Relaxed surfaces of Ba3Sb2O (Pbam)

Miller indices refer to the conventional cell with roughly a = 12.4 Å, b = 12.6 Å, c = 5.1 Å. A slab's termination, or an adsorbate's site, needn't be the most stable one. Unless it was free, the lattice is the bulk crystal's, which may come from another functional.

A (320) slab (36 Ba, 12 O and 24 Sb atoms), relaxed in r2SCAN+rVV10 with the first 28 atoms held:
72
Lattice="5.0866 0 0 0 45.4875 0 0 0 26.3039" pbc="T T F"
O 0 7.31 11.144
Ba 0 19.44 11.373
Ba 0 4.809 11.458
O 0 16.939 11.687
Sb 2.543 43.05 11.835
Sb 2.543 10.851 12.069
O 0 39.956 12.105
Ba 0 0.135 12.249
Sb 2.543 21.95 12.247
Ba 2.543 39.305 12.151
Ba 2.543 16.636 12.265
Sb 2.543 35.861 12.434
Ba 0 28.49 12.892
Ba 0 33.224 12.92
Ba 0 8.459 13.384
Ba 0 13.193 13.412
Sb 2.543 5.822 13.87
Ba 2.543 25.047 14.038
Sb 2.543 19.733 14.056
Ba 0 41.547 14.055
O 0 1.727 14.199
Ba 2.543 2.378 14.153
Sb 2.543 30.831 14.235
Sb 2.543 44.12 14.469
O 0 24.744 14.617
Ba 0 36.874 14.846
Ba 0 22.243 14.931
O 0 34.373 15.16
Ba 0 2.13 8.187
O 0 45.228 8.438
Sb 2.543 25.442 8.535
Ba 2.543 21.362 8.631
Sb 2.543 4.451 8.818
Sb 2.543 38.969 8.794
Ba 2.543 44.635 8.755
Sb 2.543 18.004 8.975
Ba 0 27.759 8.993
O 0 21.678 9.324
Ba 0 15.879 9.47
Ba 0 11.132 9.765
Ba 0 36.583 9.751
Ba 0 41.092 9.955
Sb 2.543 33.935 10.406
Ba 2.543 7.462 10.544
Sb 2.543 13.306 10.48
Ba 0 23.724 10.494
Sb 2.543 2.236 10.633
Ba 2.543 30.482 10.573
O 0 29.715 10.685
Sb 2.543 26.747 11.076
Sb 2.543 14.935 15.228
O 0 11.967 15.619
Ba 2.543 11.2 15.731
Sb 2.543 39.447 15.671
Ba 0 17.959 15.809
Sb 2.543 28.377 15.824
Ba 2.543 34.221 15.76
Sb 2.543 7.748 15.898
Ba 0 0.59 16.349
Ba 0 30.55 16.539
Ba 0 5.1 16.553
Ba 0 25.804 16.834
O 0 20.005 16.979
Ba 0 13.924 17.311
Sb 2.543 23.679 17.328
Sb 2.543 2.714 17.51
Sb 2.543 37.232 17.486
Ba 2.543 42.536 17.549
Ba 2.543 20.321 17.673
Sb 2.543 16.241 17.769
O 0 41.943 17.865
Ba 0 39.553 18.117

A (111) slab (36 Ba, 12 O and 24 Sb atoms), relaxed in r2SCAN+rVV10 with the first 27 atoms held:
72
Lattice="13.4486 0 0 1.9239 13.5347 0 0 0 29.2985" pbc="T T F"
Sb 1.585 2.599 12.315
Sb 9.271 9.879 12.505
O 14.175 12.192 12.569
Ba 13.381 5.935 12.832
Ba 7.745 12.944 12.977
O 6.951 6.687 13.239
Sb 11.854 9 13.304
Sb 4.168 2.745 13.494
Ba 5.927 8.956 13.635
Ba 11.689 2.562 13.773
Ba 9.268 6.605 14.219
Ba 4.171 13.278 14.474
Sb 2.738 7.306 14.563
Sb 8.778 0.499 14.67
O 12.713 4.54 14.954
Ba 5.694 5.375 15.135
Ba 13.507 11.865 15.088
O 6.488 12.701 15.269
Sb 8.5 3.207 15.553
Ba 1.582 3.963 15.75
Sb 3.016 9.934 15.66
Ba 9.934 10.635 16.004
Ba 5.589 1.144 16.45
Ba 13.275 8.284 16.588
Sb 13.11 0.961 16.729
Sb 7.347 8.241 16.919
O 12.251 10.554 16.984
Sb 3.233 4.031 8.042
Sb 11.141 11.564 8.329
Ba 2.084 7.571 8.534
Ba 7.92 1.223 8.69
Sb 13.659 10.518 8.911
Sb 5.851 4.243 8.981
Ba 7.836 10.396 9.097
O 8.764 8.321 9.212
Ba 13.648 4.189 9.472
Ba 11.073 8.232 9.769
Ba 4.196 1.404 10.147
Sb 10.794 2.161 10.329
Sb 4.705 8.971 10.271
O 1.171 6.288 10.45
Ba 7.498 6.789 10.601
Ba 15.252 13.273 10.631
O 6.648 0.829 10.778
Sb 10.491 4.859 11.236
Ba 3.546 5.605 11.333
Sb 4.922 11.647 11.268
Ba 11.756 12.299 11.647
Ba 7.557 2.843 12.029
Ba 1.729 9.874 12.144
Ba 11.463 4.403 17.127
Ba 5.948 11.303 17.265
Sb 9.903 7.362 17.788
O 5.094 5.135 17.939
Sb 2.252 1.146 18.026
Ba 3.959 7.441 18.022
Ba 9.576 1.115 18.217
Ba 7.5 4.799 18.533
Ba 2.462 11.42 18.829
Sb 0.819 5.617 18.972
Sb 8.788 12.431 19.146
O 10.838 2.967 19.151
Ba 3.805 3.872 19.546
Ba 11.857 10.561 19.523
O 4.726 11.192 19.508
Sb 6.355 1.635 19.895
Ba 12.915 2.411 19.993
Sb 14.61 8.278 20.05
Ba 8.262 9.21 20.277
Ba 5.661 12.929 20.744
Ba 11.565 6.949 20.939
O 10.494 9.016 20.955

A (211) slab (72 Ba, 24 O and 48 Sb atoms), relaxed in r2SCAN+rVV10 with the first 52 atoms held:
144
Lattice="16.0774 0 0 6.4371 26.573 0 0 0 27.0852" pbc="T T F"
Ba 4.69 8.628 11.662
Ba 7.909 21.914 11.662
Sb 7.93 10.366 11.789
Sb 11.149 23.652 11.789
Sb 8.163 7.591 12.452
Sb 11.381 20.878 12.452
Ba 11.402 9.329 12.579
Ba 14.621 22.616 12.579
Ba 6.159 0.302 12.99
O 3.834 6.672 13.002
Sb 15.005 8.979 13.045
Ba 9.377 13.588 12.99
O 7.052 19.959 13.002
Sb 18.223 22.266 13.045
Ba 13.622 12.473 13.143
Ba 5.583 12.737 13.061
Ba 16.841 25.759 13.143
Ba 8.802 26.023 13.061
Sb 9.127 2.396 13.239
Sb 12.345 15.683 13.239
Ba 12.729 2.948 13.425
O 11.872 5.319 13.422
Ba 15.948 16.235 13.425
O 15.091 18.606 13.422
Sb 16.201 4.25 13.489
Sb 19.42 17.536 13.489
Ba 17.416 11.731 13.566
Ba 20.635 25.017 13.566
Ba 1.895 7.394 14.436
Ba 5.114 20.681 14.436
Sb 15.969 1.588 14.514
Sb 19.187 14.875 14.514
O 4.221 0.519 14.581
Ba 3.364 2.89 14.578
O 7.439 13.805 14.581
Ba 6.582 16.176 14.578
Sb 6.966 3.442 14.763
Sb 10.185 16.728 14.763
Ba 13.728 6.388 14.941
Ba 5.689 6.652 14.859
Ba 16.947 19.674 14.941
Ba 8.908 19.938 14.859
Ba 9.934 5.536 15.013
Sb 4.307 10.145 14.958
O 15.478 12.453 15.001
Ba 13.153 18.823 15.013
Sb 7.525 23.432 14.958
O 18.696 25.739 15.001
Ba 7.909 9.796 15.423
Ba 11.127 23.082 15.423
Sb 11.149 11.533 15.551
Sb 14.367 24.82 15.551
Ba 20.701 19.848 7.806
Ba 6.212 13.711 8.215
Sb 5.086 8.217 8.375
Sb 6.922 22.424 8.365
Sb 8.063 19.824 8.59
Ba 8.479 7.016 8.807
O 3.953 13.633 8.904
Ba 11.604 20.246 8.889
Ba 18.806 11.647 9.001
Sb 6.718 10.394 9.105
Sb 15.117 21.296 9.11
Sb 11.831 8.089 9.163
Ba 21.605 25.385 9.299
Ba 9.5 25.717 9.301
Sb 6.072 1.165 9.449
Ba 10.422 11.243 9.451
O 19.862 18.39 9.487
Ba 13.792 24.503 9.508
Ba 9.483 2.353 9.552
Sb 9.272 14.569 9.602
Ba 12.575 15.654 9.582
Sb 13.02 2.962 9.66
O 8.744 4.696 9.792
Sb 15.969 16.298 9.843
O 11.873 17.982 9.813
Ba 14.186 10.462 9.943
O 16.774 4.732 9.985
Ba 17.498 23.677 9.968
Ba 19.344 15.707 10.193
Ba 14.878 6.047 10.392
O 7.469 26.186 10.431
Sb 20.73 22.237 10.481
Sb 16.085 13.529 10.604
Ba 17.912 19.4 10.647
Ba 16.397 2.363 10.655
Ba 2.752 5.612 10.681
Sb 12.459 0.417 10.754
Sb 3.906 2.216 10.953
Ba 10.872 5.463 11.147
Sb 17.173 8.959 11.102
Sb 6.95 15.424 11.062
Ba 5.807 18.723 11.144
O 12.174 11.304 11.25
Ba 9.781 17.734 11.228
Ba 13.981 18.786 11.204
O 15.474 24.552 11.209
Ba 6.761 4.352 11.306
Ba 14.678 10.448 16.125
Ba 17.827 23.728 16.08
Sb 14.578 22.047 16.374
Sb 11.354 8.834 16.54
Ba 12.508 14.86 16.657
Ba 9.208 1.518 16.793
O 7.04 7.873 16.794
Ba 8.414 13.685 16.814
O 10.28 21.113 16.781
Sb 18.18 10.259 16.901
Sb 21.385 23.47 16.855
Ba 5.387 0.305 17.024
Ba 13.487 0.392 17.086
Sb 12.237 3.644 17.059
Ba 16.707 13.712 17.089
Sb 15.417 16.94 17.051
Ba 15.9 3.543 17.342
Sb 3.409 5.571 17.314
Sb 6.706 18.722 17.277
Ba 19.129 16.853 17.354
O 15.027 6.568 17.525
Ba 7.737 26.415 17.52
Ba 4.483 13.131 17.617
O 18.292 19.715 17.705
O 15.486 1.214 17.981
O 7.205 1.663 18
O 18.707 14.508 18.013
Ba 8.255 21.922 18.036
Ba 5.07 8.762 18.05
Sb 3.147 2.902 18.232
O 10.555 14.411 18.21
Sb 6.361 16.106 18.325
Ba 6.54 3.805 18.435
Sb 10.018 4.755 18.474
Ba 16.952 7.414 18.534
Ba 9.808 16.791 18.455
Sb 13.155 17.915 18.538
Ba 11.957 21.282 18.539
Ba 8.675 7.865 18.585
Ba 20.262 20.599 18.566
Ba 12.947 6.526 18.731
Ba 16.101 19.805 18.707
Sb 7.469 11.098 18.901
Sb 10.35 24.323 18.878
Ba 10.686 12.097 19.003

A (031) slab (48 Ba, 16 O and 32 Sb atoms), relaxed in r2SCAN+rVV10 with the first 40 atoms held:
96
Lattice="12.4495 0 0 0 19.8463 0 0 0 29.8731" pbc="T T F"
Sb 6.075 9.159 12.216
Ba 3.181 15.92 12.391
Ba 9.406 16.096 12.604
Sb 12.299 3.011 12.778
O 9.587 6.538 13.042
Sb 1.395 9.894 13.1
Ba 10.194 0.018 13.158
Ba 12.09 6.707 13.245
Ba 0.359 13.431 13.376
Ba 2.256 0.273 13.463
Sb 11.054 10.243 13.521
O 2.863 13.6 13.579
Sb 0.15 17.127 13.843
Ba 3.044 4.041 14.017
Ba 9.269 4.218 14.23
Sb 6.375 10.978 14.404
O 9.087 14.505 14.668
Sb 4.83 17.862 14.726
Ba 8.481 7.986 14.784
Ba 6.584 14.674 14.871
Ba 5.865 1.552 15.002
Ba 3.969 8.24 15.089
Sb 7.62 18.211 15.147
O 3.362 1.721 15.205
Sb 6.075 5.248 15.469
Ba 3.181 12.009 15.643
Ba 9.406 12.185 15.856
Sb 12.299 18.946 16.031
O 9.587 2.627 16.294
Sb 1.395 5.983 16.353
Ba 10.194 15.954 16.41
Ba 12.09 2.796 16.497
Ba 0.359 9.52 16.628
Ba 2.256 16.208 16.716
Sb 11.054 6.332 16.773
O 2.863 9.689 16.831
Sb 0.15 13.216 17.095
Ba 3.044 0.13 17.269
Ba 9.269 0.307 17.482
Sb 6.375 7.067 17.657
Ba 6.897 2.161 8.11
Sb 6.237 18.643 8.054
O 9.204 1.772 8.507
Sb 4.795 5.028 8.458
Sb 7.372 5.621 8.747
Ba 4.272 15.925 8.728
Ba 9.575 19.329 9.046
Ba 3.243 19.718 9.089
Ba 10.277 3.569 9.649
Sb 12.384 6.861 9.669
Ba 11.971 10.519 9.845
Sb 1.501 13.754 9.833
O 9.677 10.216 10.114
O 2.795 17.51 10.056
Ba 2.065 4.226 10.322
Sb 11.231 14.178 10.265
Ba 0.374 17.281 10.338
Sb 0.262 1.102 10.612
Ba 3.089 7.762 10.699
Ba 9.215 7.891 10.792
Sb 4.791 2.057 11.313
Ba 8.48 11.844 11.317
Sb 6.286 14.86 11.294
O 9.222 18.418 11.414
Ba 6.673 18.555 11.565
Sb 7.518 2.346 11.859
Ba 5.857 5.495 11.923
Ba 4.01 12.197 11.884
O 3.31 5.72 12.026
Ba 6.549 10.683 17.839
Ba 8.425 4.001 17.985
Sb 4.888 13.819 18.04
O 9.013 10.465 18.053
Ba 5.792 17.503 18.288
Ba 3.954 4.34 18.518
Sb 7.695 14.128 18.523
O 3.24 17.626 18.477
Sb 6.148 1.35 18.581
Ba 3.162 8.266 19.032
Ba 9.52 8.299 19.078
Sb 12.186 15.12 19.277
Ba 10.363 12.006 19.548
Sb 1.213 2.044 19.61
Ba 12.052 18.825 19.551
O 2.785 6.004 19.763
O 9.609 18.563 19.777
Ba 0.473 5.651 19.996
Sb 10.926 2.45 20.071
Ba 2.066 12.668 20.132
Sb 0.072 9.423 20.27
Ba 9.204 16.358 20.73
Ba 2.92 16.658 20.802
Ba 8.103 0.249 21.136
O 3.305 14.289 21.382
Ba 5.605 13.999 21.547
Sb 6.207 17.272 21.84

A (100) slab (12 Ba, 4 O and 8 Sb atoms), relaxed in r2SCAN+rVV10 with the first 10 atoms held:
24
Lattice="5.0866 0 0 0 12.6892 0 0 0 27.6428" pbc="T T F"
Sb 2.543 7.767 11.412
Ba 0 10.489 11.622
Sb 2.543 0.273 12.657
Ba 0 6.146 13.518
O 0 10.225 14.125
Ba 2.543 3.31 14.306
Ba 2.543 9.655 14.443
O 0 3.881 14.624
Ba 0 12.49 15.231
Sb 2.543 6.618 16.092
Ba 2.543 3.03 8.145
O 0 8.398 8.091
Ba 2.543 9.236 8.202
O 0 3.498 8.556
Ba 0 6.241 9.257
Sb 2.543 12.521 9.813
Ba 0 2.256 10.874
Sb 2.543 4.894 11.239
Ba 0 4.209 17.17
Sb 2.543 1.403 17.522
Sb 2.543 11.157 17.749
Ba 0 8.277 17.92
Sb 2.543 6.015 18.875
Ba 0 0.129 19.384

A (021) slab (36 Ba, 12 O and 24 Sb atoms), relaxed in r2SCAN+rVV10:
72
Lattice="12.4495 0 0 0 16.2637 0 0 0 27.533" pbc="T T F"
Ba 2.308 1.669 8.149
Ba 3.917 9.801 8.149
Ba 9.498 6.523 8.253
Ba 9.176 14.654 8.253
Sb 6.189 7.206 8.964
Sb 0.036 15.338 8.964
Ba 5.718 3.758 9.269
Ba 0.507 11.89 9.269
Sb 1.464 7.764 9.421
Sb 4.761 15.896 9.421
O 3.434 3.265 9.46
O 2.791 11.396 9.46
Sb 7.353 0.704 10.002
Sb 11.322 8.835 10.002
O 9.703 5.157 10.147
O 8.971 13.289 10.147
Ba 12.218 5.034 10.544
Ba 6.456 13.166 10.544
Sb 12.349 1.359 10.687
Sb 6.326 9.491 10.687
Ba 9.301 2.833 11.71
Ba 9.373 10.965 11.71
Ba 3.09 2.436 11.821
Ba 8.476 6.751 11.784
Ba 3.135 10.568 11.821
Ba 10.199 14.883 11.784
Ba 3.973 6.88 11.93
Ba 2.252 15.012 11.93
Sb 6.153 4.027 12.841
Sb 0.071 12.158 12.841
Ba 5.88 0.292 13.199
Ba 0.345 8.424 13.199
O 3.384 0.483 13.487
O 2.841 8.615 13.487
Sb 1.406 4.909 13.646
Sb 4.819 13.041 13.646
Sb 11.044 5.347 13.887
Sb 7.63 13.479 13.887
O 9.608 1.641 14.046
O 9.066 9.773 14.046
Ba 12.105 1.832 14.334
Ba 6.57 9.963 14.334
Sb 6.296 6.229 14.692
Sb 12.378 14.361 14.692
Ba 8.476 3.376 15.603
Ba 10.198 11.507 15.603
Ba 3.974 3.505 15.749
Ba 9.359 7.82 15.712
Ba 2.251 11.637 15.749
Ba 9.315 15.952 15.712
Ba 3.148 7.423 15.823
Ba 3.076 15.555 15.823
Sb 6.124 0.764 16.846
Sb 0.101 8.896 16.846
Ba 0.231 5.222 16.989
Ba 5.994 13.354 16.989
O 2.746 5.099 17.386
O 3.479 13.231 17.386
Sb 1.128 1.42 17.531
Sb 5.097 9.552 17.531
Sb 10.986 2.492 18.112
O 9.015 6.991 18.073
Sb 7.689 10.624 18.112
O 9.659 15.123 18.073
Ba 6.732 6.498 18.264
Ba 11.943 14.629 18.264
Sb 6.261 3.05 18.569
Sb 12.413 11.181 18.569
Ba 2.952 3.733 19.28
Ba 3.273 11.865 19.28
Ba 8.533 0.455 19.384
Ba 10.142 8.587 19.384

A (111) slab (36 Ba, 12 O and 24 Sb atoms), relaxed in r2SCAN+rVV10:
72
Lattice="13.4486 0 0 1.9239 13.5347 0 0 0 28.899" pbc="T T F"
Sb 11.608 11.589 8.02
Ba 7.934 1.13 8.088
Sb 5.667 4.035 8.345
O 8.935 8.294 8.611
Ba 8.057 10.42 8.576
Ba 13.528 4.389 8.841
Ba 11.212 8.275 9.207
Ba 4.223 1.328 9.506
Sb 4.712 9.03 9.502
Sb 10.762 2.197 9.719
Ba 7.494 6.678 9.783
Ba 15.09 13.223 9.822
O 1.058 6.067 10.092
O 6.606 0.776 10.161
Ba 3.452 5.799 10.525
Sb 4.872 11.642 10.511
Sb 10.512 4.882 10.618
Ba 11.674 12.354 11.203
Sb 1.428 2.475 11.438
Ba 7.488 2.918 11.355
Ba 1.758 9.804 11.488
O 14.191 12.112 11.757
Sb 9.268 9.858 11.987
Ba 7.755 12.921 12.305
Ba 13.377 5.901 12.376
O 6.863 6.522 12.493
Sb 3.994 2.808 12.722
Sb 11.886 9.032 12.714
Ba 5.957 8.849 12.851
Ba 11.74 2.509 13.181
Ba 9.213 6.603 13.446
Ba 4.103 13.305 13.682
Sb 2.755 7.292 13.962
Sb 8.765 0.505 14.061
O 12.787 4.427 14.427
Ba 5.653 5.349 14.42
Ba 13.549 11.892 14.479
O 6.414 12.814 14.472
Sb 8.513 3.201 14.838
Sb 2.999 9.949 14.937
Ba 1.65 3.935 15.217
Ba 9.989 10.637 15.453
Ba 5.538 1.196 15.718
Ba 13.245 8.392 16.048
Sb 13.284 0.898 16.177
Sb 7.316 8.208 16.185
O 12.339 10.719 16.406
Ba 5.825 11.339 16.523
Ba 11.447 4.32 16.594
Sb 9.934 7.383 16.912
O 5.01 5.128 17.142
Ba 3.995 7.436 17.411
Ba 9.79 0.787 17.544
Sb 2.402 1.231 17.461
Ba 7.528 4.887 17.696
Sb 8.689 12.358 18.281
Sb 0.881 5.599 18.388
Ba 2.301 11.442 18.374
O 10.671 2.93 18.738
O 4.695 11.173 18.807
Ba 4.112 4.017 19.077
Ba 11.708 10.562 19.116
Sb 6.516 1.509 19.18
Ba 13.055 2.378 19.393
Sb 14.49 8.21 19.397
Ba 7.99 8.966 19.692
Ba 5.674 12.851 20.058
Ba 11.145 6.821 20.323
O 10.266 8.946 20.288
Sb 13.535 13.206 20.554
Ba 9.344 2.576 20.811
Sb 7.594 5.652 20.879

A (111) slab (36 Ba, 12 O and 24 Sb atoms), relaxed in r2SCAN+rVV10:
72
Lattice="13.4486 0 0 1.9239 13.5347 0 0 0 28.899" pbc="T T F"
Sb 11.512 11.61 7.977
Ba 7.934 1.173 8.09
Sb 5.674 4.059 8.343
Ba 8.027 10.427 8.536
O 8.925 8.307 8.593
Ba 13.56 4.4 8.842
Ba 11.196 8.291 9.184
Ba 4.23 1.348 9.525
Sb 4.723 9.038 9.487
Sb 10.789 2.197 9.714
Ba 7.494 6.697 9.782
Ba 15.133 13.235 9.834
O 1.082 6.072 10.109
O 6.614 0.809 10.171
Ba 3.473 5.809 10.547
Sb 4.893 11.654 10.497
Sb 10.518 4.89 10.591
Ba 11.694 12.348 11.186
Ba 7.5 2.929 11.369
Sb 1.431 2.478 11.457
Ba 1.775 9.79 11.485
O 14.204 12.095 11.734
Sb 9.269 9.854 11.972
Ba 7.769 12.923 12.301
Ba 13.375 5.908 12.374
O 6.86 6.525 12.498
Sb 3.998 2.813 12.736
Sb 11.883 9.034 12.709
Ba 5.95 8.86 12.849
Ba 11.729 2.52 13.178
Ba 9.213 6.601 13.446
Ba 4.118 13.299 13.684
Sb 8.769 0.505 14.05
Sb 2.755 7.289 13.969
O 12.772 4.437 14.429
Ba 5.655 5.357 14.428
Ba 13.547 11.883 14.471
O 6.429 12.803 14.47
Sb 8.509 3.201 14.849
Sb 2.998 9.952 14.93
Ba 1.636 3.941 15.215
Ba 9.989 10.64 15.453
Ba 5.549 1.186 15.721
Ba 13.252 8.381 16.05
Sb 13.28 0.892 16.163
Sb 7.319 8.206 16.19
O 12.342 10.715 16.401
Ba 5.827 11.333 16.525
Ba 11.433 4.317 16.598
Sb 9.932 7.386 16.927
O 4.998 5.146 17.165
Sb 2.399 1.227 17.442
Ba 3.978 7.45 17.414
Ba 9.778 0.776 17.53
Ba 7.508 4.893 17.713
Sb 8.683 12.351 18.308
Sb 0.86 5.587 18.402
Ba 2.28 11.432 18.352
O 10.664 2.897 18.728
O 4.671 11.168 18.79
Ba 4.069 4.005 19.065
Ba 11.708 10.544 19.116
Sb 6.489 1.509 19.185
Ba 13.048 2.357 19.374
Sb 14.478 8.202 19.412
Ba 8.006 8.949 19.715
Ba 5.641 12.84 20.057
O 10.277 8.934 20.306
Ba 11.175 6.814 20.363
Sb 13.527 13.182 20.556
Ba 9.344 2.532 20.809
Sb 7.69 5.631 20.921

A (110) slab (24 Ba, 8 O and 16 Sb atoms), relaxed in r2SCAN+rVV10:
48
Lattice="5.0866 0 0 0 17.7766 0 0 0 33.4777" pbc="T T F"
Ba 2.543 17.528 7.861
O 0 17.152 8.511
Sb 2.543 3.034 8.881
Sb 2.543 12.609 9.019
Ba 0 5.421 9.525
Ba 0 14.89 9.536
Ba 0 1.043 10.504
Ba 0 10.518 10.725
Sb 2.543 7.751 10.907
Sb 2.543 16.351 11.544
O 0 4.744 11.887
Ba 2.543 4.081 12.141
Ba 2.543 12.95 12.431
O 0 12.287 12.59
Sb 2.543 0.794 13.296
Sb 2.543 9.26 13.285
Ba 0 6.687 13.444
Ba 0 16.136 14.2
Ba 0 11.433 14.909
Ba 0 2.254 15.38
Sb 2.543 4.912 15.614
Sb 2.543 14.024 15.866
O 0 17.632 16.224
Ba 2.543 8.347 16.626
Ba 2.543 17.47 16.851
O 0 8.186 17.253
Sb 2.543 11.794 17.612
Sb 2.543 3.129 17.863
Ba 0 5.787 18.098
Ba 0 14.385 18.568
Ba 0 9.682 19.278
Ba 0 1.354 20.033
Sb 2.543 7.247 20.182
Sb 2.543 16.557 20.193
O 0 13.531 20.888
Ba 2.543 12.867 21.047
Ba 2.543 3.96 21.337
O 0 3.297 21.591
Sb 2.543 9.466 21.934
Sb 2.543 0.29 22.571
Ba 0 15.299 22.753
Ba 0 6.998 22.974
Ba 0 10.927 23.942
Ba 0 2.62 23.953
Sb 2.543 13.209 24.458
Sb 2.543 5.007 24.596
O 0 8.666 24.967
Ba 2.543 8.289 25.617
